Relaxed structures: Fm-3m NdTe(100) on P-3m1 La2O3(0001)

8 cells of NdTe(100) on 12 of La2O3(0001), with [03-1] along [5-4-10]; the film is strained by +4.5% and −4.8% in the plane and +0.2% along its normal. The learned potential PET-MAD placed the film on the substrate, for up to three pairs of terminations. DFT then relaxed up to 6 Å on each side of the interface, with the rest of the substrate held and the rest of the film rigid, and the same atoms of each slab alone.

The interface (72 La, 32 Nd, 108 O and 32 Te atoms), relaxed in r2SCAN+rVV10:
244
Lattice="-1.9621 10.1951 0 -15.6964 0 0 0 0 43.2" pbc="T T F"
O -15.698 2.262 7.021
O -11.774 2.262 7.021
O -7.849 2.262 7.021
O -3.925 2.262 7.021
O -13.736 5.66 7.021
O -9.812 5.66 7.021
O -5.888 5.66 7.021
O -1.963 5.66 7.021
O -15.698 9.059 7.021
O -11.774 9.059 7.021
O -7.849 9.059 7.021
O -3.925 9.059 7.021
La -13.737 1.127 7.649
La -9.813 1.127 7.649
La -5.889 1.127 7.649
La -1.965 1.127 7.649
La -15.699 4.525 7.649
La -11.775 4.525 7.649
La -7.851 4.525 7.649
La -3.927 4.525 7.649
La -13.737 7.924 7.649
La -9.813 7.924 7.649
La -5.889 7.924 7.649
La -1.965 7.924 7.649
O -15.694 0.007 9.184
O -11.77 0.007 9.184
O -7.846 0.007 9.184
O -3.921 0.007 9.184
O -13.732 3.405 9.184
O -9.808 3.405 9.184
O -5.883 3.405 9.184
O -1.959 3.405 9.184
O -15.694 6.803 9.184
O -11.77 6.803 9.184
O -7.846 6.803 9.184
O -3.921 6.803 9.184
La -15.699 2.263 10.678
La -11.775 2.263 10.678
La -7.851 2.263 10.678
La -3.927 2.263 10.678
La -13.737 5.662 10.678
La -9.813 5.662 10.678
La -5.889 5.662 10.678
La -1.965 5.662 10.678
La -15.699 9.06 10.678
La -11.775 9.06 10.678
La -7.851 9.06 10.678
La -3.927 9.06 10.678
O -13.732 1.134 11.351
O -9.808 1.134 11.351
O -5.884 1.134 11.351
O -1.96 1.134 11.351
O -15.694 4.532 11.351
O -11.77 4.532 11.351
O -7.846 4.532 11.351
O -3.922 4.532 11.351
O -13.732 7.931 11.351
O -9.808 7.931 11.351
O -5.884 7.931 11.351
O -1.96 7.931 11.351
O -15.696 2.266 13.117
O -11.772 2.266 13.117
O -7.848 2.266 13.117
O -3.924 2.266 13.117
O -13.734 5.664 13.117
O -9.81 5.664 13.117
O -5.886 5.664 13.117
O -1.962 5.664 13.117
O -15.696 9.062 13.117
O -11.772 9.062 13.117
O -7.848 9.062 13.117
O -3.924 9.062 13.117
La -13.734 1.133 13.775
La -9.81 1.133 13.775
La -5.886 1.133 13.775
La -1.962 1.133 13.775
La -15.696 4.531 13.775
La -11.772 4.531 13.775
La -7.848 4.531 13.775
La -3.924 4.531 13.775
La -13.734 7.929 13.775
La -9.81 7.929 13.775
La -5.886 7.929 13.775
La -1.962 7.929 13.775
O -11.772 0 15.266
O -7.848 0 15.266
O -3.924 0 15.266
O 0 0 15.266
O -13.734 3.398 15.266
O -9.81 3.398 15.266
O -5.886 3.398 15.266
O -1.962 3.398 15.266
O -15.696 6.797 15.266
O -11.772 6.797 15.266
O -7.848 6.797 15.266
O -3.924 6.797 15.266
La -15.696 2.266 16.756
La -11.772 2.266 16.756
La -7.848 2.266 16.756
La -3.924 2.266 16.756
La -13.734 5.664 16.756
La -9.81 5.664 16.756
La -5.886 5.664 16.756
La -1.962 5.664 16.756
La -15.696 9.062 16.756
La -11.772 9.062 16.756
La -7.848 9.062 16.756
La -3.924 9.062 16.756
O -13.734 1.133 17.415
O -9.81 1.133 17.415
O -5.886 1.133 17.415
O -1.962 1.133 17.415
O -15.696 4.531 17.415
O -11.772 4.531 17.415
O -7.848 4.531 17.415
O -3.924 4.531 17.415
O -13.734 7.929 17.415
O -9.81 7.929 17.415
O -5.886 7.929 17.415
O -1.962 7.929 17.415
O -13.681 5.723 19.135
O -11.734 9.014 19.128
O -3.939 8.995 19.104
O -4.001 2.227 19.159
O -11.705 2.254 19.217
O -5.892 5.69 19.187
O -15.733 9.184 19.247
O -1.995 5.639 19.317
O -9.757 5.686 19.285
O -7.856 2.223 19.377
O -15.708 2.316 19.404
O -7.871 9.05 19.376
La -1.991 7.944 19.818
La -13.758 7.975 19.811
La -9.832 1.001 19.921
La -2.043 1.054 19.89
La -13.688 1.274 19.881
La -3.97 4.438 19.884
La -11.778 4.543 19.859
La -7.789 4.53 19.899
La -15.601 4.651 19.889
La -9.842 7.933 19.915
La -5.824 7.94 19.923
La -5.859 1.138 19.995
O -15.654 7.024 21.116
O -13.471 3.705 21.206
O -5.857 3.726 21.29
O -13.488 9.965 21.343
O -5.53 10.021 21.354
O -2.352 10.03 21.46
O -2.494 2.925 21.596
O -11.799 6.702 21.641
O -4.01 6.88 21.584
O -10.266 9.832 21.621
O -9.847 3.349 21.783
O -7.839 6.638 21.785
O -13.786 1.261 22.388
O -15.898 4.548 22.361
La -15.754 9.142 22.446
O -6 1.001 22.456
La -15.863 2.277 22.621
La -2.066 5.792 22.816
La -13.937 5.7 22.853
La -8.067 1.967 23.029
La -11.882 2.336 23.006
La -5.892 5.353 22.987
La -10.1 5.58 23.01
La -11.964 8.906 23.089
La -8.01 8.921 23.062
La -3.866 9.124 23.081
La -3.938 1.898 23.155
O -14.234 7.926 23.624
O -1.633 7.918 23.635
O -12.182 4.545 23.836
O -10.119 0.934 23.895
O -1.642 1.192 23.947
O -9.885 7.657 23.912
O -3.841 4.956 23.987
O -6.869 3.57 24.062
O -6.043 9.694 24.096
Nd -15.784 7.961 25.698
Te -13.47 1.1 25.838
Te -16.092 4.835 25.766
Te -7.278 0.209 25.974
Te -6.57 6.484 26.038
Te -9.872 4.016 26.051
Nd -0.887 1.706 26.218
Nd -12.933 4.338 26.206
Nd -3.546 5.569 26.239
Nd -10.349 0.877 26.273
Nd -9.6 7.231 26.287
Te -12.667 7.706 26.305
Te -3.89 2.467 26.39
Nd -6.877 3.351 26.353
Te -3.137 8.736 26.363
Nd -6.207 9.549 26.361
Nd -16.094 5.066 29.017
Nd -13.381 1.315 29.11
Nd -10.019 3.852 29.229
Te -15.743 8.282 29.209
Nd -7.285 0.005 29.28
Nd -6.536 6.348 29.31
Te -10.342 0.66 29.45
Te -0.748 1.914 29.416
Te -13.068 4.493 29.405
Te -3.446 5.705 29.437
Nd -12.659 7.662 29.421
Nd -3.127 8.943 29.449
Nd -3.827 2.502 29.474
Te -6.924 3.183 29.498
Te -9.599 7.015 29.464
Te -6.195 9.531 29.513
Te -7.276 0.006 32.486
Te -13.407 1.281 32.486
Te -3.842 2.555 32.486
Te -9.974 3.829 32.486
Te -16.105 5.104 32.486
Te -6.54 6.378 32.486
Te -12.672 7.653 32.486
Te -3.107 8.927 32.486
Nd -10.342 0.644 32.642
Nd -0.777 1.919 32.642
Nd -6.908 3.193 32.642
Nd -13.04 4.468 32.642
Nd -3.475 5.742 32.642
Nd -9.606 7.016 32.642
Nd -15.737 8.291 32.642
Nd -6.172 9.565 32.642
Nd -7.278 0.012 35.576
Nd -13.41 1.286 35.576
Nd -3.845 2.561 35.576
Nd -9.976 3.835 35.576
Nd -16.108 5.109 35.576
Nd -6.543 6.384 35.576
Nd -12.674 7.658 35.576
Nd -3.109 8.933 35.576
Te -10.343 0.648 36.02
Te -0.778 1.922 36.02
Te -6.909 3.197 36.02
Te -13.041 4.471 36.02
Te -3.476 5.746 36.02
Te -9.607 7.02 36.02
Te -15.738 8.294 36.02
Te -6.173 9.569 36.02

The strained slab of Fm-3m NdTe(100) alone (32 Nd and 32 Te atoms), relaxed in r2SCAN+rVV10:
64
Lattice="-1.9621 10.1951 0 -15.6964 0 0 0 0 24" pbc="T T F"
Te -7.282 0.064 7.039
Te -13.413 1.339 7.04
Te -3.849 2.613 7.04
Te -9.98 3.887 7.041
Te -16.111 5.162 7.04
Te -6.546 6.436 7.04
Te -12.678 7.71 7.039
Te -3.113 8.985 7.039
Nd -10.348 0.7 7.523
Nd -0.783 1.976 7.523
Nd -6.914 3.249 7.523
Nd -13.046 4.525 7.523
Nd -3.48 5.8 7.523
Nd -9.612 7.074 7.523
Nd -15.743 8.348 7.523
Nd -6.179 9.622 7.523
Nd -7.282 0.061 10.287
Nd -13.414 1.334 10.289
Nd -3.849 2.609 10.288
Nd -9.98 3.885 10.289
Nd -16.112 5.159 10.288
Nd -6.547 6.434 10.289
Nd -12.678 7.708 10.287
Nd -3.113 8.981 10.288
Te -10.348 0.699 10.562
Te -0.783 1.972 10.562
Te -6.915 3.247 10.562
Te -13.046 4.521 10.562
Te -3.482 5.795 10.562
Te -9.613 7.07 10.562
Te -15.744 8.344 10.562
Te -6.179 9.619 10.562
Te -7.284 0.059 13.548
Te -13.415 1.334 13.548
Te -3.85 2.608 13.548
Te -9.982 3.883 13.548
Te -16.113 5.157 13.548
Te -6.548 6.431 13.548
Te -12.68 7.706 13.548
Te -3.115 8.98 13.548
Nd -10.35 0.698 13.704
Nd -0.785 1.972 13.704
Nd -6.916 3.247 13.704
Nd -13.048 4.521 13.704
Nd -3.483 5.795 13.704
Nd -9.614 7.07 13.704
Nd -15.745 8.344 13.704
Nd -6.18 9.618 13.704
Nd -7.286 0.065 16.639
Nd -13.418 1.34 16.639
Nd -3.853 2.614 16.639
Nd -9.984 3.889 16.639
Nd -16.116 5.163 16.639
Nd -6.551 6.437 16.639
Nd -12.682 7.712 16.639
Nd -3.117 8.986 16.639
Te -10.351 0.701 17.082
Te -0.786 1.976 17.082
Te -6.917 3.25 17.082
Te -13.049 4.525 17.082
Te -3.484 5.799 17.082
Te -9.615 7.073 17.082
Te -15.746 8.348 17.082
Te -6.181 9.622 17.082
